Relaxed surfaces of Si40V17 (C222)

Miller indices refer to the conventional cell with roughly a = 4.5 Å, b = 7.8 Å, c = 40.6 Å. A slab's termination, or an adsorbate's site, needn't be the most stable one. Unless it was free, the lattice is the bulk crystal's, which may come from another functional.

A (001) slab (Si40V17), relaxed in r2SCAN:
57
Lattice="4.531 0 0 -2.263 3.9253 0 0 0 53.0197" pbc="T T F"
Si 3.393 0.716 7.277
Si -1.125 3.209 7.277
Si 1.134 1.963 7.738
V -1.132 1.963 9.575
Si 1.11 0.559 9.68
Si 1.158 3.367 9.68
Si -0.013 1.293 11.745
Si 2.281 2.632 11.745
V 2.265 0 11.774
Si 3.43 0.638 13.864
V 1.134 1.963 13.857
Si -1.162 3.288 13.864
Si 1.108 0.639 15.967
V -1.132 1.963 15.967
Si 1.16 3.287 15.967
V 2.265 0 18.076
Si 0.001 1.277 18.077
Si 2.267 2.649 18.077
Si 3.425 0.638 20.185
V 1.134 1.963 20.186
Si -1.157 3.287 20.185
Si 1.106 0.639 22.293
V -1.132 1.963 22.293
Si 1.162 3.287 22.293
V 2.265 0 24.402
Si 0.001 1.277 24.401
Si 2.267 2.648 24.401
Si 3.425 0.639 26.51
V 1.134 1.963 26.51
Si -1.158 3.287 26.51
Si 1.106 0.639 28.618
V -1.132 1.963 28.618
Si 1.162 3.287 28.618
V 2.265 0 30.727
Si 0.001 1.277 30.726
Si 2.267 2.648 30.726
Si 3.426 0.639 32.835
V 1.134 1.963 32.834
Si -1.158 3.286 32.835
Si 1.105 0.639 34.943
V -1.132 1.963 34.944
Si 1.163 3.286 34.943
V 2.265 0 37.052
Si 0 1.279 37.052
Si 2.268 2.646 37.052
Si 3.429 0.635 39.156
V 1.134 1.963 39.163
Si -1.161 3.29 39.156
V -1.132 1.963 41.245
Si 1.127 0.635 41.275
Si 1.141 3.291 41.275
Si -0.07 1.24 43.34
Si 2.338 2.685 43.34
V 2.265 0 43.445
Si 1.134 1.963 45.282
Si 3.342 0.628 45.743
Si -1.074 3.298 45.743
